Relaxed structures from a DFT study of O at the coincidence interface of Ir(111) with β-Si3N4(0001)

They can include metastable forms and reference structures, such as a clean host or a free molecule. Learned potentials proposed many of the starting structures, and made any amorphous part.

A slab (Ir125N96OSi72), relaxed in r2SCAN with the first 67 atoms held:
294
Lattice="13.5935 0 0 -6.7967 11.7723 0 0 0 34.08" pbc="T T F"
N 4.512 0.007 15.265
N 11.263 1.143 15.309
N 2.021 1.412 15.267
N 6.974 1.462 15.267
Si 5.238 1.579 15.294
N 4.63 4.959 15.343
N 0.153 5.286 15.309
N 8.916 5.365 15.309
N -2.256 8.92 15.267
N 1.944 9.202 15.343
N 6.962 9.406 15.343
Si -1.286 10.365 15.294
Si -4.009 11.622 15.294
Si -1.24 2.526 15.41
Si 9.57 3.73 15.41
Si -1.59 5.539 15.41
Si 5.612 6.444 15.424
Si 2.74 7.608 15.424
Si 5.184 9.514 15.424
N 11.308 3.931 15.517
N 4.512 7.856 15.495
Si 10.638 0.276 16.682
Si 7.883 1.437 16.733
Si 1.588 2.211 16.733
N 4.718 2.366 16.71
N 2.419 3.825 16.675
Si 4.221 4.007 16.731
Si 1.216 5.178 16.682
Si 8.479 6.34 16.682
N 6.784 6.451 16.665
N 2.16 6.59 16.665
N -4.545 8.058 16.675
Si -2.731 8.146 16.733
Si 7.99 9.528 16.731
Si 1.325 10.032 16.731
N -0.345 10.422 16.71
N 4.593 10.525 16.665
N -4.431 10.778 16.71
N 2.068 11.683 16.675
N -0.155 2.509 16.801
N 9.012 2.798 16.801
N -2.118 6.487 16.801
Ir 4.514 1.592 18.641
Ir 10.074 1.666 18.585
Ir 0.295 3.995 18.585
Ir 9.963 6.134 18.585
Ir -3.658 10.989 18.641
Ir -0.913 10.986 18.641
Ir -0.835 1.588 18.661
Ir 8.554 3.848 18.661
Ir 7.115 6.255 18.73
Ir -0.98 6.359 18.661
Ir 1.825 6.401 18.73
Ir 4.596 10.91 18.73
Ir 11.308 3.931 18.84
Ir 3.032 3.961 18.783
Ir 5.827 3.951 18.783
Ir 8.624 8.521 18.783
Ir 0.473 8.669 18.783
Ir 7.236 10.947 18.783
Ir 1.879 11.084 18.783
Ir 1.815 1.53 18.889
Ir 7.179 1.582 18.889
Ir 4.49 6.31 18.857
Ir 3.184 8.647 18.857
Ir 5.862 8.61 18.857
Ir -2.255 8.682 18.889
N 4.512 0.008 6.5
N 11.309 3.932 6.519
N 4.512 7.856 6.519
N 11.292 1.085 6.721
N 6.989 1.412 6.713
N 2.058 1.45 6.713
N 4.492 5.014 6.717
N 0.189 5.34 6.721
N 8.852 5.37 6.721
N -2.307 8.933 6.713
N 2.061 9.294 6.717
N 6.983 9.26 6.717
Si 2.811 0.054 6.941
Si 5.403 1.458 6.941
Si -1.474 10.283 6.941
Si 12.12 2.436 6.957
Si 9.608 3.977 6.957
Si -1.395 5.381 6.957
Si 5.325 6.362 6.956
Si 2.812 7.899 6.956
Si 5.399 9.306 6.956
N 9.045 0.006 8.084
Si 10.8 0.193 8.062
Si 8.006 1.433 8.055
Si 1.531 2.321 8.055
N 4.71 2.466 8.139
N 2.247 3.934 8.084
Si 4.002 4.121 8.057
Si 1.207 5.36 8.062
Si 8.326 6.242 8.062
N 9.041 7.855 8.084
Si -2.798 8.041 8.055
Si 8.002 9.281 8.057
Si 1.533 10.165 8.057
N -0.255 10.379 8.138
N -4.513 10.722 8.138
N -0.256 2.537 8.156
N 9.087 2.872 8.156
N -2.091 6.386 8.156
N 6.541 6.459 8.157
N 2.288 6.797 8.156
N 4.707 10.311 8.156
N 4.512 0.008 9.528
N 11.335 1.014 9.581
N 1.974 1.448 9.57
N 7.029 1.486 9.57
Si 5.262 1.639 9.602
Si -1.248 2.469 9.624
Si 9.524 3.765 9.624
N 11.309 3.932 9.559
N 4.535 4.943 9.578
N 0.229 5.413 9.581
N 8.769 5.368 9.581
Si -1.536 5.561 9.624
Si 5.549 6.394 9.624
Si 2.728 7.689 9.624
N 4.512 7.856 9.558
N -2.263 8.861 9.57
N 1.978 9.292 9.578
N 7.023 9.332 9.578
Si 5.26 9.484 9.624
Si -1.247 10.315 9.602
Si -4.072 11.614 9.602
N 9.046 0.005 11.025
Si 10.808 0.187 11.015
Si 8.008 1.441 11.005
Si 1.522 2.319 11.005
N -0.25 2.49 11.048
N 4.749 2.501 11.019
N 9.043 2.891 11.048
N 2.247 3.936 11.025
Si 4.01 4.12 11.015
Si 1.208 5.371 11.015
Si 8.316 6.237 11.015
N -2.053 6.414 11.048
N 6.546 6.411 11.046
N 2.244 6.816 11.046
N 9.04 7.854 11.025
Si -2.792 8.035 11.005
Si 7.998 9.289 11.015
Si 1.528 10.158 11.015
N -0.244 10.328 11.019
N 4.746 10.34 11.046
N -4.562 10.738 11.019
N 4.512 0.007 12.427
N 2 1.444 12.444
N 7.012 1.465 12.444
N -2.273 8.886 12.444
N 11.325 1.044 12.458
Si 5.239 1.629 12.451
Si -1.246 2.493 12.493
Si 9.543 3.751 12.493
N 11.309 3.932 12.507
N 4.529 4.974 12.464
N 0.208 5.39 12.458
N 8.799 5.361 12.458
Si -1.558 5.551 12.493
Si 5.557 6.423 12.495
Si 2.749 7.667 12.495
N 4.512 7.856 12.5
N 2.008 9.281 12.464
N 6.999 9.311 12.464
Si 5.23 9.477 12.495
Si -1.244 10.34 12.45
Si -4.052 11.598 12.45
Si 10.815 0.194 13.895
Si 8.011 1.446 13.879
Si 1.517 2.318 13.879
N -0.255 2.484 13.935
N 4.743 2.499 13.878
N 9.041 2.897 13.935
N 2.251 3.941 13.936
Si 4.031 4.121 13.905
Si 1.199 5.372 13.895
Si 8.319 6.228 13.895
N -2.046 6.413 13.935
N 6.559 6.425 13.922
N 2.25 6.798 13.921
N 9.033 7.855 13.935
Si -2.789 8.03 13.879
Si 7.987 9.307 13.905
Si 1.518 10.139 13.905
N -0.243 10.334 13.878
N 4.727 10.344 13.921
N -4.558 10.734 13.878
N 2.252 11.771 13.936
Ir 11.318 0.82 20.843
Ir 0.4 5.486 20.846
Ir 8.616 5.473 20.845
Ir 4.485 3.133 20.95
Ir 0.422 0.787 20.996
Ir 3.197 0.764 20.951
Ir 5.83 0.761 20.952
Ir 8.603 0.818 21.022
Ir -0.931 3.138 21.007
Ir 1.759 3.134 21.021
Ir 9.949 3.147 21.007
Ir 7.242 3.151 20.997
Ir -2.278 5.495 21.006
Ir 3.112 5.493 20.97
Ir 5.868 5.466 20.983
Ir -3.623 7.822 21.018
Ir -0.92 7.838 20.996
Ir 7.254 7.818 20.965
Ir 1.77 7.872 20.977
Ir 4.512 7.852 21.017
Ir -4.985 10.187 20.953
Ir 0.443 10.233 20.955
Ir 3.17 10.248 20.974
Ir 5.9 10.222 20.987
Ir -2.286 10.257 20.951
Ir 1.79 0 23.195
Ir 4.513 0.004 23.214
Ir 7.231 0.009 23.178
Ir 0.424 2.355 23.212
Ir 3.148 2.356 23.179
Ir 5.87 2.365 23.196
Ir 8.591 2.375 23.212
Ir 11.303 2.35 23.187
Ir -0.915 4.708 23.194
Ir 1.799 4.729 23.172
Ir 4.499 4.707 23.184
Ir 7.215 4.73 23.179
Ir 9.945 4.72 23.193
Ir -2.273 7.061 23.203
Ir 0.45 7.069 23.195
Ir 3.143 7.076 23.191
Ir 5.869 7.054 23.19
Ir 8.58 7.061 23.188
Ir -3.638 9.42 23.176
Ir -0.921 9.421 23.195
Ir 1.797 9.435 23.185
Ir 4.525 9.414 23.178
Ir 7.24 9.414 23.184
Ir 3.16 11.77 23.198
Ir 5.866 11.76 23.205
Ir 1.792 1.571 25.412
Ir 4.506 1.573 25.387
Ir 7.227 1.58 25.412
Ir 9.955 1.581 25.388
Ir 12.662 1.574 25.397
Ir 0.416 3.922 25.407
Ir 3.14 3.928 25.39
Ir 5.874 3.932 25.396
Ir 8.601 3.926 25.418
Ir 11.308 3.925 25.393
Ir -0.92 6.28 25.403
Ir 1.788 6.279 25.398
Ir 4.51 6.283 25.396
Ir 7.236 6.276 25.398
Ir 9.952 6.277 25.394
Ir -2.279 8.639 25.407
Ir 0.436 8.636 25.395
Ir 3.156 8.641 25.397
Ir 5.872 8.637 25.398
Ir 8.596 8.629 25.389
Ir -3.639 10.988 25.386
Ir -0.924 10.999 25.386
Ir 1.798 11.001 25.396
Ir 4.513 11.008 25.416
Ir 7.229 10.991 25.402
Ir 0.483 0.761 27.58
Ir 3.164 0.79 27.574
Ir 5.861 0.789 27.575
Ir 8.543 0.77 27.573
Ir 1.781 3.141 27.57
Ir 4.513 3.143 27.556
Ir 7.236 3.146 27.576
Ir -0.897 3.166 27.648
Ir 9.921 3.168 27.647
Ir -2.283 5.548 27.573
Ir 0.435 5.487 27.569
Ir 3.159 5.504 27.564
Ir 5.861 5.499 27.571
Ir 8.595 5.492 27.571
Ir 4.512 7.842 27.571
Ir 7.234 7.849 27.565
Ir -3.645 7.856 27.571
Ir -0.92 7.861 27.576
Ir 1.787 7.852 27.572
Ir -5.006 10.197 27.559
Ir -2.284 10.21 27.572
Ir 0.437 10.197 27.559
Ir 3.161 10.216 27.562
Ir 5.87 10.218 27.569
Ir 11.305 0.742 27.651
O 11.309 2.351 28.897

A slab (Ir125N96OSi72), relaxed in r2SCAN with the first 67 atoms held:
294
Lattice="13.5935 0 0 -6.7967 11.7723 0 0 0 34.08" pbc="T T F"
N 4.512 0.007 15.265
N 11.263 1.143 15.309
N 2.021 1.412 15.267
N 6.974 1.462 15.267
Si 5.238 1.579 15.294
N 4.63 4.959 15.343
N 0.153 5.286 15.309
N 8.916 5.365 15.309
N -2.256 8.92 15.267
N 1.944 9.202 15.343
N 6.962 9.406 15.343
Si -1.286 10.365 15.294
Si -4.009 11.622 15.294
Si -1.24 2.526 15.41
Si 9.57 3.73 15.41
Si -1.59 5.539 15.41
Si 5.612 6.444 15.424
Si 2.74 7.608 15.424
Si 5.184 9.514 15.424
N 11.308 3.931 15.517
N 4.512 7.856 15.495
Si 10.638 0.276 16.682
Si 7.883 1.437 16.733
Si 1.588 2.211 16.733
N 4.718 2.366 16.71
N 2.419 3.825 16.675
Si 4.221 4.007 16.731
Si 1.216 5.178 16.682
Si 8.479 6.34 16.682
N 6.784 6.451 16.665
N 2.16 6.59 16.665
N -4.545 8.058 16.675
Si -2.731 8.146 16.733
Si 7.99 9.528 16.731
Si 1.325 10.032 16.731
N -0.345 10.422 16.71
N 4.593 10.525 16.665
N -4.431 10.778 16.71
N 2.068 11.683 16.675
N -0.155 2.509 16.801
N 9.012 2.798 16.801
N -2.118 6.487 16.801
Ir 4.514 1.592 18.641
Ir 10.074 1.666 18.585
Ir 0.295 3.995 18.585
Ir 9.963 6.134 18.585
Ir -3.658 10.989 18.641
Ir -0.913 10.986 18.641
Ir -0.835 1.588 18.661
Ir 8.554 3.848 18.661
Ir 7.115 6.255 18.73
Ir -0.98 6.359 18.661
Ir 1.825 6.401 18.73
Ir 4.596 10.91 18.73
Ir 11.308 3.931 18.84
Ir 3.032 3.961 18.783
Ir 5.827 3.951 18.783
Ir 8.624 8.521 18.783
Ir 0.473 8.669 18.783
Ir 7.236 10.947 18.783
Ir 1.879 11.084 18.783
Ir 1.815 1.53 18.889
Ir 7.179 1.582 18.889
Ir 4.49 6.31 18.857
Ir 3.184 8.647 18.857
Ir 5.862 8.61 18.857
Ir -2.255 8.682 18.889
N 4.512 0.007 6.501
N 11.309 3.931 6.519
N 4.512 7.855 6.519
N 11.292 1.085 6.722
N 2.057 1.449 6.714
N 6.988 1.412 6.714
N 4.493 5.014 6.718
N 0.189 5.34 6.722
N 8.852 5.369 6.722
N -2.306 8.933 6.714
N 2.061 9.293 6.718
N 6.983 9.259 6.718
Si 2.811 0.053 6.942
Si 5.403 1.457 6.942
Si -1.474 10.283 6.942
Si 12.12 2.436 6.958
Si 9.609 3.976 6.958
Si -1.396 5.381 6.958
Si 5.325 6.362 6.957
Si 2.812 7.898 6.957
Si 5.399 9.306 6.957
N 9.045 0.006 8.085
Si 10.8 0.193 8.063
Si 8.006 1.433 8.056
Si 1.53 2.321 8.056
N 4.709 2.465 8.139
N 2.247 3.933 8.085
Si 4.002 4.121 8.058
Si 1.207 5.36 8.063
Si 8.326 6.241 8.063
N 9.041 7.854 8.084
Si -2.797 8.041 8.056
Si 8.002 9.281 8.058
Si 1.533 10.165 8.058
N -0.254 10.379 8.139
N -4.512 10.721 8.139
N -0.256 2.537 8.157
N 9.087 2.872 8.157
N -2.091 6.385 8.156
N 6.541 6.459 8.157
N 2.288 6.797 8.158
N 4.707 10.311 8.158
N 4.512 0.007 9.529
N 11.335 1.014 9.582
N 1.974 1.447 9.571
N 7.028 1.486 9.571
Si 5.262 1.638 9.603
Si -1.248 2.469 9.625
Si 9.524 3.765 9.625
N 11.309 3.931 9.559
N 4.535 4.943 9.579
N 0.229 5.412 9.582
N 8.769 5.367 9.582
Si -1.536 5.561 9.625
Si 5.549 6.394 9.625
Si 2.728 7.689 9.624
N 4.512 7.856 9.558
N -2.263 8.861 9.571
N 1.978 9.292 9.579
N 7.023 9.331 9.579
Si 5.26 9.484 9.625
Si -1.247 10.314 9.603
Si -4.072 11.614 9.603
N 9.046 0.005 11.026
Si 10.809 0.187 11.016
Si 8.009 1.441 11.006
Si 1.522 2.318 11.005
N -0.25 2.49 11.048
N 4.749 2.501 11.02
N 9.043 2.89 11.048
N 2.247 3.935 11.026
Si 4.01 4.12 11.016
Si 1.208 5.37 11.016
Si 8.316 6.237 11.016
N -2.054 6.414 11.048
N 6.547 6.411 11.047
N 2.244 6.816 11.047
N 9.04 7.854 11.026
Si -2.791 8.035 11.005
Si 7.998 9.288 11.016
Si 1.528 10.158 11.016
N -0.244 10.328 11.02
N 4.746 10.34 11.047
N -4.563 10.738 11.02
N 4.512 0.007 12.428
N 2 1.443 12.445
N 7.012 1.465 12.445
N -2.273 8.886 12.445
N 11.325 1.044 12.459
Si 5.239 1.629 12.451
Si -1.246 2.493 12.494
Si 9.543 3.751 12.494
N 11.309 3.931 12.508
N 4.529 4.974 12.465
N 0.208 5.39 12.459
N 8.8 5.361 12.459
Si -1.558 5.55 12.494
Si 5.557 6.423 12.495
Si 2.749 7.667 12.495
N 4.512 7.855 12.501
N 2.008 9.281 12.465
N 6.999 9.311 12.465
Si 5.23 9.477 12.495
Si -1.243 10.34 12.451
Si -4.052 11.598 12.451
Si 10.815 0.194 13.895
Si 8.011 1.446 13.879
Si 1.517 2.318 13.879
N -0.255 2.484 13.935
N 4.743 2.499 13.879
N 9.041 2.897 13.935
N 2.251 3.941 13.936
Si 4.031 4.121 13.905
Si 1.199 5.372 13.895
Si 8.319 6.228 13.895
N -2.046 6.413 13.935
N 6.559 6.425 13.922
N 2.25 6.797 13.922
N 9.033 7.855 13.936
Si -2.789 8.03 13.879
Si 7.987 9.306 13.905
Si 1.518 10.139 13.905
N -0.243 10.334 13.878
N 4.727 10.344 13.922
N -4.558 10.734 13.879
N 2.252 11.771 13.936
Ir 11.318 0.82 20.842
Ir 0.402 5.487 20.844
Ir 8.614 5.475 20.842
Ir 0.421 0.788 20.995
Ir 3.2 0.765 20.95
Ir 5.83 0.761 20.952
Ir 8.602 0.818 21.021
Ir -0.93 3.141 21.006
Ir 1.763 3.139 21.018
Ir 4.486 3.136 20.956
Ir 9.948 3.147 21.002
Ir 7.24 3.155 20.994
Ir -2.279 5.496 21.006
Ir 3.112 5.494 20.97
Ir 5.866 5.466 20.984
Ir -3.621 7.822 21.02
Ir -0.919 7.838 20.998
Ir 7.252 7.818 20.97
Ir 1.769 7.869 20.986
Ir 4.511 7.851 21.02
Ir -4.985 10.185 20.953
Ir 0.444 10.231 20.954
Ir 3.171 10.242 20.971
Ir 5.9 10.216 20.984
Ir -2.285 10.257 20.952
Ir 1.791 0 23.195
Ir 4.512 0.002 23.216
Ir 7.232 0.008 23.179
Ir 9.955 -0.001 23.188
Ir 0.424 2.351 23.202
Ir 3.148 2.354 23.179
Ir 5.87 2.363 23.193
Ir 8.593 2.372 23.204
Ir 11.303 2.351 23.185
Ir -0.917 4.705 23.189
Ir 1.793 4.72 23.19
Ir 4.499 4.708 23.186
Ir 7.222 4.724 23.196
Ir 9.949 4.719 23.186
Ir -2.278 7.063 23.208
Ir 0.453 7.071 23.201
Ir 3.144 7.074 23.193
Ir 5.87 7.053 23.191
Ir 8.582 7.061 23.188
Ir -3.639 9.421 23.176
Ir -0.92 9.419 23.197
Ir 1.796 9.437 23.184
Ir 4.526 9.426 23.195
Ir 7.244 9.414 23.188
Ir 5.868 11.761 23.195
Ir 1.792 1.57 25.412
Ir 4.506 1.571 25.386
Ir 7.229 1.578 25.408
Ir 9.953 1.581 25.392
Ir 12.665 1.57 25.393
Ir 0.427 3.936 25.4
Ir 3.144 3.927 25.389
Ir 5.872 3.932 25.396
Ir 8.59 3.934 25.398
Ir 11.31 3.935 25.414
Ir -0.922 6.281 25.372
Ir 1.78 6.279 25.413
Ir 4.511 6.281 25.402
Ir 7.236 6.278 25.403
Ir 9.961 6.276 25.401
Ir -2.274 8.631 25.423
Ir 0.431 8.63 25.411
Ir 3.155 8.64 25.394
Ir 5.874 8.635 25.396
Ir 8.597 8.629 25.389
Ir -3.637 10.987 25.39
Ir -0.923 10.998 25.385
Ir 1.797 11.001 25.396
Ir 4.513 10.999 25.398
Ir 7.231 10.992 25.394
Ir 0.44 0.778 27.578
Ir 3.159 0.788 27.571
Ir 5.87 0.795 27.573
Ir 8.59 0.798 27.57
Ir 11.303 0.78 27.572
Ir -0.928 3.105 27.567
Ir 1.788 3.143 27.571
Ir 4.523 3.141 27.557
Ir 7.219 3.139 27.576
Ir 9.953 3.149 27.576
Ir -2.326 5.468 27.648
Ir 3.15 5.495 27.571
Ir 5.871 5.492 27.572
Ir 8.593 5.5 27.578
Ir 7.224 7.847 27.566
Ir -3.678 7.87 27.567
Ir 1.831 7.872 27.57
Ir 4.521 7.852 27.574
Ir -5.01 10.211 27.558
Ir -2.281 10.208 27.575
Ir 0.436 10.202 27.558
Ir 3.159 10.214 27.566
Ir 5.877 10.211 27.569
Ir 0.485 5.467 27.651
Ir -0.925 7.91 27.655
O -0.922 6.29 28.87

A slab (Ir125N96OSi72), relaxed in r2SCAN with the first 67 atoms held:
294
Lattice="13.5935 0 0 -6.7967 11.7723 0 0 0 34.08" pbc="T T F"
N 4.512 0.007 15.265
N 11.263 1.143 15.309
N 2.021 1.412 15.267
N 6.974 1.462 15.267
Si 5.238 1.579 15.294
N 4.63 4.959 15.343
N 0.153 5.286 15.309
N 8.916 5.365 15.309
N -2.256 8.92 15.267
N 1.944 9.202 15.343
N 6.962 9.406 15.343
Si -1.286 10.365 15.294
Si -4.009 11.622 15.294
Si -1.24 2.526 15.41
Si 9.57 3.73 15.41
Si -1.59 5.539 15.41
Si 5.612 6.444 15.424
Si 2.74 7.608 15.424
Si 5.184 9.514 15.424
N 11.308 3.931 15.517
N 4.512 7.856 15.495
Si 10.638 0.276 16.682
Si 7.883 1.437 16.733
Si 1.588 2.211 16.733
N 4.718 2.366 16.71
N 2.419 3.825 16.675
Si 4.221 4.007 16.731
Si 1.216 5.178 16.682
Si 8.479 6.34 16.682
N 6.784 6.451 16.665
N 2.16 6.59 16.665
N -4.545 8.058 16.675
Si -2.731 8.146 16.733
Si 7.99 9.528 16.731
Si 1.325 10.032 16.731
N -0.345 10.422 16.71
N 4.593 10.525 16.665
N -4.431 10.778 16.71
N 2.068 11.683 16.675
N -0.155 2.509 16.801
N 9.012 2.798 16.801
N -2.118 6.487 16.801
Ir 4.514 1.592 18.641
Ir 10.074 1.666 18.585
Ir 0.295 3.995 18.585
Ir 9.963 6.134 18.585
Ir -3.658 10.989 18.641
Ir -0.913 10.986 18.641
Ir -0.835 1.588 18.661
Ir 8.554 3.848 18.661
Ir 7.115 6.255 18.73
Ir -0.98 6.359 18.661
Ir 1.825 6.401 18.73
Ir 4.596 10.91 18.73
Ir 11.308 3.931 18.84
Ir 3.032 3.961 18.783
Ir 5.827 3.951 18.783
Ir 8.624 8.521 18.783
Ir 0.473 8.669 18.783
Ir 7.236 10.947 18.783
Ir 1.879 11.084 18.783
Ir 1.815 1.53 18.889
Ir 7.179 1.582 18.889
Ir 4.49 6.31 18.857
Ir 3.184 8.647 18.857
Ir 5.862 8.61 18.857
Ir -2.255 8.682 18.889
O 8.912 3.034 5.329
N 11.308 3.928 6.538
N 4.515 7.853 6.526
N -2.322 11.766 6.498
Si 9.449 3.789 6.598
N 11.342 1.054 6.742
N 2.044 1.452 6.72
N 4.478 5.023 6.729
N 0.164 5.389 6.747
N -2.314 8.933 6.727
N 2.065 9.287 6.728
N 6.981 9.258 6.729
N 6.941 1.296 6.764
N 8.907 5.373 6.775
Si 2.783 0.046 6.931
Si 5.364 1.446 6.931
Si 12.092 2.465 6.942
Si 5.335 6.358 6.949
Si -1.483 10.288 6.938
Si -1.432 5.342 6.963
Si 2.813 7.89 6.956
Si 5.395 9.306 6.956
Si 8.024 1.453 8.043
N 9.05 0.001 8.097
Si 10.802 0.192 8.069
Si 1.508 2.325 8.053
N 4.696 2.469 8.14
N 9.055 2.885 8.125
N 2.231 3.938 8.092
Si 3.987 4.12 8.058
Si 1.189 5.369 8.066
Si 8.343 6.235 8.08
N 9.041 7.862 8.111
Si -2.794 8.032 8.06
Si 7.997 9.283 8.066
Si 1.53 10.168 8.056
N -0.261 10.36 8.142
N -4.529 10.726 8.146
N -0.267 2.534 8.156
N -2.108 6.38 8.167
N 6.544 6.452 8.16
N 2.289 6.797 8.167
N 4.706 10.302 8.168
N 4.51 0.006 9.536
Si 9.514 3.759 9.546
N 11.337 1.011 9.593
N 1.969 1.449 9.575
N 7.027 1.481 9.578
Si 5.272 1.637 9.592
Si -1.255 2.473 9.618
N 11.308 3.927 9.578
N 4.529 4.941 9.584
N 0.22 5.416 9.596
N 8.773 5.373 9.594
Si -1.551 5.55 9.624
Si 5.547 6.387 9.621
Si 2.726 7.689 9.625
N 4.512 7.851 9.575
N -2.265 8.86 9.581
N 1.977 9.292 9.586
N 7.019 9.329 9.59
Si 5.257 9.479 9.627
Si -1.25 10.312 9.6
Si -4.074 11.619 9.6
N 9.044 0.008 11.04
Si 10.806 0.188 11.014
Si 8.012 1.457 10.993
Si 1.516 2.318 11.001
N 4.748 2.498 11.021
N 9.047 2.9 11.03
N 2.244 3.935 11.039
Si 4.009 4.115 11.011
Si 1.204 5.372 11.014
Si 8.316 6.232 11.013
N 9.037 7.855 11.042
Si -2.792 8.031 11.005
Si 7.998 9.29 11.015
Si 1.526 10.162 11.012
N -0.246 10.326 11.025
N -4.564 10.74 11.025
N -0.252 2.489 11.053
N -2.058 6.412 11.059
N 6.544 6.408 11.052
N 2.243 6.816 11.055
N 4.742 10.337 11.055
N 4.513 0.008 12.44
N 1.999 1.444 12.449
N 7.015 1.47 12.447
Si 5.243 1.629 12.444
Si -1.244 10.34 12.448
Si -4.051 11.599 12.448
N 11.325 1.043 12.465
Si -1.247 2.494 12.49
Si 9.543 3.749 12.471
N 11.309 3.931 12.524
N 4.528 4.972 12.469
N 0.207 5.39 12.466
N 8.799 5.362 12.464
Si -1.561 5.548 12.492
Si 5.556 6.422 12.492
Si 2.748 7.668 12.493
N 4.511 7.855 12.516
N -2.274 8.886 12.451
N 2.007 9.283 12.47
N 6.998 9.312 12.472
Si 5.228 9.476 12.495
Si 10.814 0.193 13.889
Si 8.013 1.452 13.87
Si 1.514 2.318 13.873
N -0.256 2.484 13.943
N 4.743 2.497 13.884
N 9.043 2.901 13.937
N 2.251 3.94 13.95
Si 4.032 4.117 13.898
Si 1.2 5.373 13.889
Si 8.317 6.226 13.888
N -2.046 6.412 13.944
N 6.558 6.425 13.929
N 2.25 6.798 13.93
Si -2.788 8.027 13.874
Si 7.989 9.307 13.899
Si 1.516 10.142 13.898
N -0.244 10.334 13.885
N 4.726 10.343 13.93
N -4.557 10.735 13.885
N 9.048 0 13.95
N 9.032 7.855 13.95
Ir 11.318 0.818 20.845
Ir 0.403 5.489 20.846
Ir 8.611 5.475 20.846
Ir 0.422 0.787 20.996
Ir 3.198 0.764 20.951
Ir 5.828 0.762 20.952
Ir 8.602 0.817 21.021
Ir -0.931 3.138 21.002
Ir 1.762 3.138 21.019
Ir 4.485 3.136 20.956
Ir 9.948 3.147 21.003
Ir 7.238 3.154 20.995
Ir -2.279 5.496 21.002
Ir 3.111 5.494 20.969
Ir 5.866 5.467 20.983
Ir -3.624 7.824 21.019
Ir -0.919 7.839 20.997
Ir 7.252 7.817 20.969
Ir 1.772 7.871 20.982
Ir 4.512 7.851 21.02
Ir -4.985 10.186 20.954
Ir 0.442 10.232 20.955
Ir 3.171 10.243 20.971
Ir 5.899 10.217 20.984
Ir -2.286 10.257 20.953
Ir 1.79 0 23.196
Ir 4.512 0.004 23.216
Ir 7.23 0.009 23.178
Ir 9.955 -0.001 23.188
Ir 0.422 2.351 23.202
Ir 3.148 2.354 23.179
Ir 5.869 2.363 23.197
Ir 8.59 2.372 23.204
Ir 11.303 2.353 23.186
Ir -0.919 4.71 23.183
Ir 1.793 4.722 23.188
Ir 4.499 4.708 23.186
Ir 7.22 4.724 23.196
Ir 9.948 4.72 23.184
Ir -2.273 7.06 23.203
Ir 0.449 7.07 23.196
Ir 3.142 7.076 23.193
Ir 5.869 7.054 23.193
Ir 8.582 7.062 23.189
Ir -3.639 9.418 23.178
Ir -0.921 9.421 23.197
Ir 1.795 9.436 23.186
Ir 4.525 9.426 23.194
Ir 7.242 9.414 23.186
Ir 5.867 11.762 23.195
Ir 1.791 1.571 25.412
Ir 4.505 1.572 25.39
Ir 7.227 1.578 25.413
Ir 9.952 1.581 25.392
Ir 12.665 1.572 25.403
Ir 0.427 3.929 25.391
Ir 3.142 3.927 25.393
Ir 5.87 3.931 25.4
Ir 8.589 3.933 25.403
Ir 11.308 3.929 25.402
Ir -0.922 6.281 25.403
Ir 1.788 6.282 25.404
Ir 4.51 6.283 25.402
Ir 7.235 6.279 25.404
Ir 9.952 6.278 25.393
Ir -2.28 8.638 25.412
Ir 0.435 8.637 25.4
Ir 3.153 8.64 25.401
Ir 5.873 8.636 25.402
Ir 8.597 8.63 25.394
Ir -3.639 10.988 25.39
Ir -0.925 10.999 25.39
Ir 1.797 11.002 25.395
Ir 4.513 10.998 25.404
Ir 7.229 10.991 25.4
Ir 0.435 0.785 27.581
Ir 3.155 0.787 27.575
Ir 5.869 0.787 27.576
Ir 8.59 0.795 27.574
Ir 11.304 0.787 27.575
Ir -0.93 3.147 27.576
Ir 1.787 3.139 27.572
Ir 4.513 3.146 27.56
Ir 7.227 3.144 27.579
Ir 9.953 3.147 27.577
Ir -2.285 5.492 27.576
Ir 0.438 5.495 27.576
Ir 3.149 5.499 27.569
Ir 5.87 5.494 27.576
Ir 8.59 5.501 27.576
Ir 7.231 7.848 27.568
Ir -3.638 7.85 27.573
Ir -0.926 7.855 27.578
Ir 1.789 7.853 27.575
Ir 4.512 7.853 27.576
Ir -5.007 10.206 27.56
Ir -2.285 10.21 27.577
Ir 0.437 10.205 27.559
Ir 3.154 10.209 27.568
Ir 5.875 10.21 27.575
